Relaxed structures: In0.9375Ga0.0625As/InAs0.3125P0.6875 on InP0.9375Sb0.0625(001)

Each layer is strained to the substrate's lattice, and an alloy is one quasirandom cell.

Bulk In0.9375Ga0.0625As, strained in its (001) plane (In0.9375Ga0.0625As), relaxed in r2SCAN+rVV10:
{"group": "P-4m2", "cell": {"a": 8.379, "c": 12.414}, "sites": [["As", "4j", 0, 0.2499, 0.3749], ["As", "4j", 0, 0.2512, 0.8727], ["As", "4k", 0.25, 0.5, 0.1251], ["As", "4k", 0.2616, 0.5, 0.6176], ["Ga", "1c", 0.5, 0.5, 0.5], ["In", "1a", 0, 0, 0], ["In", "1b", 0.5, 0.5, 0], ["In", "1d", 0, 0, 0.5], ["In", "2g", 0, 0.5, 0.5], ["In", "2g", 0, 0.5, 0.9996], ["In", "8l", 0.2521, 0.2527, 0.7476]]}

Bulk InAs0.3125P0.6875, strained in its (001) plane (5 As, 16 In and 11 P atoms), relaxed in r2SCAN+rVV10:
32
Lattice="8.3792 0 0 0 8.3792 0 0 0 11.9432" pbc="T T T"
In 4.236 0 0.697
In 8.332 0.005 0.706
In 4.191 4.189 0.724
In 8.377 4.183 0.733
As 2.1 0.009 2.204
P 6.278 0.009 2.205
P 2.101 4.179 2.199
P 6.278 4.18 2.201
In 6.282 6.288 3.646
In 2.137 2.137 3.732
In 6.244 2.091 3.684
In 2.097 6.241 3.694
P 4.207 2.092 5.225
As 8.365 2.091 5.222
As 4.206 6.288 5.228
As 8.363 6.288 5.225
In 4.238 4.148 6.728
In 4.192 0.042 6.757
In 8.378 0.003 6.795
In 8.331 4.188 6.766
P 2.104 0.007 8.247
P 6.276 0.006 8.248
As 2.105 4.184 8.247
P 6.274 4.183 8.252
In 6.284 2.098 9.717
In 6.278 6.281 9.707
In 2.094 2.055 9.763
In 2.1 6.326 9.753
P 4.204 2.097 11.197
P 8.364 2.097 11.197
P 4.204 6.282 11.196
P 8.364 6.282 11.197

A superlattice of the two layers (33 As, 1 Ga, 47 In and 15 P atoms), relaxed in r2SCAN:
96
Lattice="8.3792 0 0 0 8.3792 0 0 0 36.5301" pbc="T T T"
In 0.003 0.006 0.802
In 4.187 0.045 0.763
In 4.196 4.147 0.783
In 8.372 4.184 0.821
As 6.273 0.014 2.338
As 2.106 0.021 2.352
As 2.105 4.17 2.357
As 6.273 4.177 2.361
In 2.096 2.095 3.948
In 6.283 2.09 3.92
In 2.105 6.286 3.887
In 6.274 6.29 3.886
As 8.377 6.286 5.433
As 4.208 2.094 5.501
As 8.36 2.094 5.497
As 4.191 6.286 5.451
In 4.215 4.212 7.032
In 8.354 4.216 7.025
In 4.214 8.357 7.034
In 8.354 8.354 7.027
As 2.093 4.191 8.544
As 2.093 8.378 8.544
As 6.286 4.29 8.639
As 6.286 8.279 8.639
In 2.094 2.094 10.09
In 6.285 2.095 10.091
In 2.094 6.285 10.091
Ga 6.285 6.285 10.091
As 4.288 6.287 11.542
As 8.281 6.287 11.542
As 0.001 2.092 11.64
As 4.189 2.092 11.64
In 4.206 4.217 13.149
In 8.362 4.216 13.147
In 4.211 8.351 13.158
In 8.358 8.352 13.156
As 2.093 4.214 14.692
As 6.286 4.197 14.72
As 2.093 8.354 14.698
As 6.286 8.371 14.742
In 2.094 2.096 16.24
In 6.285 2.106 16.272
In 2.089 6.282 16.288
In 6.29 6.272 16.293
As 0.006 2.108 17.818
As 4.183 2.108 17.814
As 4.191 6.27 17.836
As -0.001 6.27 17.859
In 4.223 0.004 19.358
In 8.344 0.015 19.376
In 0.003 4.173 19.424
In 4.187 4.184 19.407
As 2.102 0.012 20.882
P 6.275 0.014 20.859
P 2.104 4.174 20.886
P 6.276 4.175 20.877
In 6.281 6.292 22.307
In 2.14 2.134 22.412
In 6.244 2.086 22.353
In 2.098 6.241 22.366
P 4.211 2.089 23.895
As 8.364 2.089 23.888
As 4.208 6.29 23.893
As 8.36 6.291 23.887
In 4.193 0.04 25.419
In 4.241 4.149 25.387
In 8.329 4.189 25.424
In 8.378 0.002 25.456
P 2.104 0.007 26.901
P 6.276 0.006 26.903
As 2.104 4.185 26.899
P 6.275 4.184 26.908
In 2.095 2.055 28.411
In 6.284 2.097 28.365
In 2.1 6.326 28.402
In 6.279 6.282 28.356
P 4.205 2.095 29.839
P 8.363 2.095 29.839
P 4.205 6.284 29.839
P 8.364 6.284 29.84
In 4.24 -0.001 31.281
In 8.327 0.005 31.29
In 4.192 4.19 31.299
In 8.376 4.183 31.308
As 2.099 0.011 32.775
P 6.278 0.01 32.795
P 2.101 4.178 32.764
P 6.278 4.18 32.77
In 2.096 6.239 34.25
In 6.282 6.277 34.22
In 2.14 2.139 34.293
In 6.241 2.103 34.26
P 4.199 2.106 35.787
As 8.372 2.105 35.781
As 4.196 6.276 35.793
As 8.372 6.275 35.792
